Relaxed surfaces of Sr2CeO4 (Pnma)

Miller indices refer to the conventional cell with roughly a = 10.3 Å, b = 3.6 Å, c = 12.4 Å. A slab's termination, or an adsorbate's site, needn't be the most stable one. Unless it was free, the lattice is the bulk crystal's, which may come from another functional.

A (100) slab (4 Ce, 16 O and 8 Sr atoms), relaxed in r2SCAN:
28
Lattice="3.5668 0 0 0 12.2249 0 0 0 25.9124" pbc="T T F"
Sr 0.892 4.237 8.159
O 2.675 2.225 8.363
O 2.675 5.709 8.76
Sr 0.892 7.453 9.519
Ce 0.892 1.411 9.583
O 0.892 11.42 9.707
O 2.675 8.818 10.312
O 0.892 3.311 10.516
Ce 2.675 10.775 10.993
O 2.675 0.899 11.055
Sr 2.675 4.81 11.283
O 0.892 6.528 11.743
O 0.892 10.101 12.328
Sr 2.675 7.889 12.81
Sr 0.892 1.777 13.103
O 2.675 3.988 13.585
O 2.675 0.416 14.17
Sr 0.892 10.922 14.629
Ce 0.892 4.663 14.919
O 0.892 7.012 14.857
O 2.675 9.423 15.397
O 0.892 2.705 15.6
O 2.675 5.308 16.205
Ce 2.675 7.523 16.329
Sr 2.675 1.341 16.393
O 0.892 11.821 17.153
O 0.892 8.338 17.55
Sr 2.675 10.349 17.753

A (101) slab (8 Ce, 32 O and 16 Sr atoms), relaxed in r2SCAN with the first 26 atoms held:
56
Lattice="3.5668 0 0 0 16.0173 0 0 0 31.5905" pbc="T T F"
Sr 2.675 7.656 12.693
O 2.675 0.393 12.799
O 0.892 5.913 12.807
O 0.892 13.416 13.235
Sr 2.675 4.142 13.316
O 2.675 10.243 13.545
O 0.892 2.588 13.962
Ce 0.892 0.534 14.238
O 0.892 8.244 14.751
Sr 2.675 13.015 14.936
Ce 2.675 9.633 15.526
O 2.675 1.069 15.736
O 2.675 4.989 15.689
O 0.892 11.028 15.902
O 0.892 14.949 15.855
Ce 0.892 6.385 16.065
Sr 0.892 3.002 16.655
O 2.675 7.774 16.839
Ce 2.675 15.484 17.352
O 2.675 13.429 17.628
O 0.892 5.774 18.045
Sr 0.892 11.875 18.275
O 2.675 2.602 18.356
O 2.675 10.105 18.784
O 0.892 15.624 18.791
Sr 0.892 8.361 18.898
O 2.675 14.029 7.996
Ce 0.892 15.519 8.245
O 2.675 0.776 8.503
O 0.892 9.742 8.466
Sr 0.892 12.138 8.748
Ce 2.675 9.003 9.602
O 2.675 6.917 9.84
O 0.892 15.21 10.272
Sr 0.892 5.345 10.384
O 2.675 11.64 10.354
Sr 0.892 1.788 10.905
O 2.675 3.474 10.898
O 0.892 8.89 11.118
Sr 2.675 14.229 11.597
Sr 0.892 11.093 12.181
Sr 2.675 4.924 19.41
Sr 0.892 1.789 19.994
O 2.675 7.127 20.472
O 0.892 12.543 20.692
Sr 2.675 14.229 20.685
O 0.892 4.378 21.237
Sr 2.675 10.672 21.207
O 2.675 0.807 21.319
O 0.892 9.101 21.75
Ce 0.892 7.014 21.988
Sr 2.675 3.879 22.843
O 2.675 6.276 23.124
O 0.892 15.241 23.088
Ce 2.675 0.498 23.345
O 0.892 1.988 23.594
